Relaxed structures: Pmmn CuTe(001) on P-4m2 Ga2AsP(100) [zincblende (110)]

7 cells of CuTe(001) on 4 of Ga2AsP(100), with [010] along [010]; the film is strained by −0.5% and −1.8% in the plane and +1.1% along its normal. The learned potential PET-MAD placed the film on the substrate, for up to three pairs of terminations. DFT then relaxed up to 6 Å on each side of the interface, with the rest of the substrate held and the rest of the film rigid, and the same atoms of each slab alone.

The interface (24 As, 28 Cu, 48 Ga, 24 P and 28 Te atoms), relaxed in r2SCAN+rVV10:
152
Lattice="3.9122 0 0 0 22.2446 0 0 0 50.4" pbc="T T F"
As 0 0.17 7.325
As 0 5.731 7.325
As 0 11.292 7.325
As 0 16.853 7.325
Ga 1.956 4.547 8.061
Ga 1.956 10.108 8.061
Ga 1.956 15.67 8.061
Ga 1.956 21.231 8.061
Ga 0.007 1.435 9.447
Ga 0.007 6.996 9.447
Ga 0.007 12.557 9.447
Ga 0.007 18.118 9.447
P 1.962 2.784 9.595
P 1.962 8.345 9.595
P 1.962 13.906 9.595
P 1.962 19.467 9.595
As 0.004 0.038 11.487
Ga 1.96 4.15 11.545
As 0.004 5.599 11.487
Ga 1.96 9.711 11.545
As 0.004 11.16 11.487
Ga 1.96 15.273 11.545
As 0.004 16.721 11.487
Ga 1.96 20.834 11.545
Ga 0 1.439 13.472
P 1.956 2.781 13.472
Ga 0 7 13.472
P 1.956 8.342 13.472
Ga 0 12.561 13.472
P 1.956 13.903 13.472
Ga 0 18.122 13.472
P 1.956 19.464 13.472
As 0 0 15.428
Ga 1.956 4.122 15.428
As 0 5.561 15.428
Ga 1.956 9.683 15.428
As 0 11.122 15.428
Ga 1.956 15.244 15.428
As 0 16.683 15.428
Ga 1.956 20.805 15.428
Ga 0 1.439 17.384
P 1.956 2.781 17.384
Ga 0 7 17.384
P 1.956 8.342 17.384
Ga 0 12.561 17.384
P 1.956 13.903 17.384
Ga 0 18.122 17.384
P 1.956 19.464 17.384
As 0 0 19.341
Ga 1.956 4.122 19.341
As 0 5.561 19.341
Ga 1.956 9.683 19.341
As 0 11.122 19.341
Ga 1.956 15.244 19.341
As 0 16.683 19.341
Ga 1.956 20.805 19.341
Ga 0 1.439 21.297
P 1.956 2.781 21.297
Ga 0 7 21.297
P 1.956 8.342 21.297
Ga 0 12.561 21.297
P 1.956 13.903 21.297
Ga 0 18.122 21.297
P 1.956 19.464 21.297
As 0 0 23.253
Ga 1.956 4.122 23.253
As 0 5.561 23.253
Ga 1.956 9.683 23.253
As 0 11.122 23.253
Ga 1.956 15.244 23.253
As 0 16.683 23.253
Ga 1.956 20.805 23.253
Ga 3.909 1.449 25.191
P 1.953 2.786 25.196
Ga 3.909 7.003 25.211
P 1.953 8.353 25.216
Ga 3.909 12.557 25.223
P 1.953 13.911 25.215
Ga 3.91 18.123 25.203
P 1.954 19.465 25.194
As 3.908 22.222 27.143
Ga 1.951 4.087 27.184
As 3.907 5.524 27.173
Ga 1.95 9.656 27.218
As 3.906 11.105 27.213
Ga 1.951 15.236 27.197
As 3.907 16.679 27.183
Ga 1.952 20.791 27.162
Ga 3.906 1.757 28.741
Ga 3.907 18.502 28.75
Ga 3.905 7.284 28.804
Ga 3.905 12.909 28.817
P 1.95 2.918 29.237
P 1.951 19.67 29.234
P 1.949 8.46 29.256
P 1.949 14.092 29.257
Te 3.908 6.139 32.136
Te 3.908 22.058 32.134
Te 3.908 9.373 32.2
Te 3.908 12.473 32.193
Te 3.908 15.715 32.151
Te 3.908 3.005 32.269
Te 3.908 18.85 32.264
Cu 1.952 6.207 33.822
Cu 1.952 15.675 33.834
Cu 1.952 22.073 33.821
Cu 1.952 2.987 33.934
Cu 1.952 9.322 33.876
Cu 1.952 12.538 33.867
Cu 1.952 18.872 33.926
Cu 3.908 1.349 34.394
Cu 3.908 4.62 34.408
Cu 3.908 7.765 34.373
Cu 3.908 10.892 34.404
Cu 3.908 14.166 34.374
Cu 3.908 17.204 34.401
Cu 3.908 20.539 34.389
Te 1.952 1.389 36.078
Te 1.952 4.608 36.076
Te 1.952 7.734 36.059
Te 1.952 10.951 36.071
Te 1.952 14.086 36.054
Te 1.952 17.285 36.078
Te 1.952 20.468 36.065
Te 3.908 2.986 39.329
Te 3.908 6.164 39.329
Te 3.908 9.342 39.329
Te 3.908 12.519 39.329
Te 3.908 15.697 39.329
Te 3.908 18.875 39.329
Te 3.908 22.053 39.329
Cu 1.954 2.993 41.01
Cu 1.954 6.171 41.01
Cu 1.954 9.348 41.01
Cu 1.954 12.526 41.01
Cu 1.954 15.704 41.01
Cu 1.954 18.882 41.01
Cu 1.954 22.059 41.01
Cu 3.907 1.399 41.523
Cu 3.907 4.576 41.523
Cu 3.907 7.754 41.523
Cu 3.907 10.932 41.523
Cu 3.907 14.11 41.523
Cu 3.907 17.287 41.523
Cu 3.907 20.465 41.523
Te 1.949 1.394 43.213
Te 1.949 4.572 43.213
Te 1.949 7.75 43.213
Te 1.949 10.928 43.213
Te 1.949 14.106 43.213
Te 1.949 17.283 43.213
Te 1.949 20.461 43.213

The strained slab of Pmmn CuTe(001) alone (28 Cu and 28 Te atoms), relaxed in r2SCAN+rVV10:
56
Lattice="3.9122 0 0 0 22.2446 0 0 0 24" pbc="T T F"
Te 0.001 2.992 6.549
Te 3.909 6.162 6.547
Te 3.907 9.348 6.545
Te 3.91 12.516 6.546
Te 3.91 15.698 6.544
Te 3.91 18.877 6.549
Te 3.907 22.052 6.543
Cu 1.957 2.981 8.238
Cu 1.955 6.178 8.239
Cu 1.954 9.337 8.237
Cu 1.956 12.531 8.238
Cu 1.956 15.7 8.236
Cu 1.956 18.877 8.238
Cu 1.954 22.062 8.233
Cu 3.91 1.396 8.745
Cu 3.91 4.583 8.744
Cu 3.91 7.762 8.745
Cu 3.91 10.931 8.742
Cu 3.91 14.12 8.743
Cu 3.91 17.282 8.743
Cu 3.911 20.477 8.742
Te 1.952 1.4 10.43
Te 1.953 4.578 10.427
Te 1.952 7.755 10.432
Te 1.952 10.936 10.427
Te 1.953 14.109 10.429
Te 1.953 17.291 10.428
Te 1.952 20.466 10.426
Te 3.91 2.994 13.573
Te 3.91 6.172 13.573
Te 3.91 9.349 13.573
Te 3.91 12.527 13.573
Te 3.91 15.705 13.573
Te 3.91 18.883 13.573
Te 3.91 22.061 13.573
Cu 1.956 3 15.255
Cu 1.956 6.178 15.255
Cu 1.956 9.356 15.255
Cu 1.956 12.534 15.255
Cu 1.956 15.712 15.255
Cu 1.956 18.889 15.255
Cu 1.956 22.067 15.255
Cu 3.909 1.406 15.768
Cu 3.909 4.584 15.768
Cu 3.909 7.762 15.768
Cu 3.909 10.94 15.768
Cu 3.909 14.117 15.768
Cu 3.909 17.295 15.768
Cu 3.909 20.473 15.768
Te 1.951 1.402 17.457
Te 1.951 4.58 17.457
Te 1.951 7.758 17.457
Te 1.951 10.935 17.457
Te 1.951 14.113 17.457
Te 1.951 17.291 17.457
Te 1.951 20.469 17.457

The interface (24 As, 28 Cu, 48 Ga, 24 P and 28 Te atoms), relaxed in r2SCAN+rVV10:
152
Lattice="3.9122 0 0 0 22.2446 0 0 0 50.4" pbc="T T F"
P 1.956 2.947 7.242
P 1.956 8.508 7.242
P 1.956 14.069 7.242
P 1.956 19.631 7.242
Ga 3.911 1.808 7.784
Ga 3.911 7.369 7.784
Ga 3.911 12.93 7.784
Ga 3.911 18.491 7.784
Ga 1.962 4.116 9.31
Ga 1.962 9.678 9.31
Ga 1.962 15.239 9.31
Ga 1.962 20.8 9.31
As 0.005 5.553 9.354
As 0.005 11.114 9.354
As 0.005 16.675 9.354
As 0.005 22.236 9.354
Ga 0.002 1.444 11.325
P 1.958 2.796 11.311
Ga 0.002 7.005 11.325
P 1.958 8.357 11.311
Ga 0.002 12.566 11.325
P 1.958 13.918 11.311
Ga 0.002 18.127 11.325
P 1.958 19.48 11.311
As 0 0 13.272
Ga 1.956 4.122 13.272
As 0 5.561 13.272
Ga 1.956 9.683 13.272
As 0 11.122 13.272
Ga 1.956 15.244 13.272
As 0 16.683 13.272
Ga 1.956 20.805 13.272
Ga 0 1.439 15.228
P 1.956 2.781 15.228
Ga 0 7 15.228
P 1.956 8.342 15.228
Ga 0 12.561 15.228
P 1.956 13.903 15.228
Ga 0 18.122 15.228
P 1.956 19.464 15.228
As 0 0 17.184
Ga 1.956 4.122 17.184
As 0 5.561 17.184
Ga 1.956 9.683 17.184
As 0 11.122 17.184
Ga 1.956 15.244 17.184
As 0 16.683 17.184
Ga 1.956 20.805 17.184
Ga 0 1.439 19.14
P 1.956 2.781 19.14
Ga 0 7 19.14
P 1.956 8.342 19.14
Ga 0 12.561 19.14
P 1.956 13.903 19.14
Ga 0 18.122 19.14
P 1.956 19.464 19.14
As 0 0 21.096
Ga 1.956 4.122 21.096
As 0 5.561 21.096
Ga 1.956 9.683 21.096
As 0 11.122 21.096
Ga 1.956 15.244 21.096
As 0 16.683 21.096
Ga 1.956 20.805 21.096
Ga 0 1.439 23.052
P 1.956 2.781 23.052
Ga 0 7 23.052
P 1.956 8.342 23.052
Ga 0 12.561 23.052
P 1.956 13.903 23.052
Ga 0 18.122 23.052
P 1.956 19.464 23.052
As 3.911 0.026 25.039
Ga 1.955 4.136 24.99
As 3.911 5.588 25.045
Ga 1.954 9.7 24.982
As 3.911 11.147 25.035
Ga 1.955 15.263 24.975
As 3.911 16.706 25.029
Ga 1.954 20.822 24.982
P 1.954 2.767 26.949
P 1.954 8.342 26.943
P 1.952 13.9 26.927
P 1.952 19.445 26.93
Ga 3.91 1.415 27.076
Ga 3.91 6.99 27.078
Ga 3.908 12.553 27.057
Ga 3.908 18.099 27.055
Ga 1.953 4.518 28.489
Ga 1.952 10.106 28.467
Ga 1.952 15.649 28.461
Ga 1.951 21.179 28.481
As 3.907 0.136 29.186
As 3.909 5.723 29.193
As 3.908 11.309 29.184
As 3.908 16.848 29.179
Te 1.956 3.968 32.238
Te 1.956 7.195 32.24
Te 1.956 13.54 32.217
Te 1.956 19.878 32.206
Te 1.958 0.841 32.288
Te 1.956 10.327 32.295
Te 1.956 16.711 32.321
Cu 0.001 4.016 33.923
Cu 0.001 7.154 33.923
Cu 0 13.526 33.906
Cu 0.001 19.907 33.897
Cu 0.002 0.807 33.962
Cu 0 10.356 33.969
Cu 0 16.714 33.991
Cu 1.957 5.601 34.439
Cu 1.956 11.981 34.45
Cu 1.957 21.453 34.447
Cu 1.957 2.416 34.464
Cu 1.956 8.722 34.464
Cu 1.956 15.073 34.46
Cu 1.956 18.349 34.462
Te 0.001 2.421 36.138
Te 0.001 5.574 36.125
Te 0 8.76 36.141
Te 0 11.941 36.132
Te 0 15.111 36.141
Te 0 18.317 36.139
Te 0.001 21.465 36.132
Te 1.956 0.82 39.391
Te 1.956 3.998 39.391
Te 1.956 7.176 39.391
Te 1.956 10.354 39.391
Te 1.956 13.531 39.391
Te 1.956 16.709 39.391
Te 1.956 19.887 39.391
Cu 0.002 0.827 41.072
Cu 0.002 4.005 41.072
Cu 0.002 7.182 41.072
Cu 0.002 10.36 41.072
Cu 0.002 13.538 41.072
Cu 0.002 16.716 41.072
Cu 0.002 19.894 41.072
Cu 1.956 2.41 41.585
Cu 1.956 5.588 41.585
Cu 1.956 8.766 41.585
Cu 1.956 11.944 41.585
Cu 1.956 15.121 41.585
Cu 1.956 18.299 41.585
Cu 1.956 21.477 41.585
Te 3.91 2.406 43.275
Te 3.91 5.584 43.275
Te 3.91 8.762 43.275
Te 3.91 11.94 43.275
Te 3.91 15.117 43.275
Te 3.91 18.295 43.275
Te 3.91 21.473 43.275
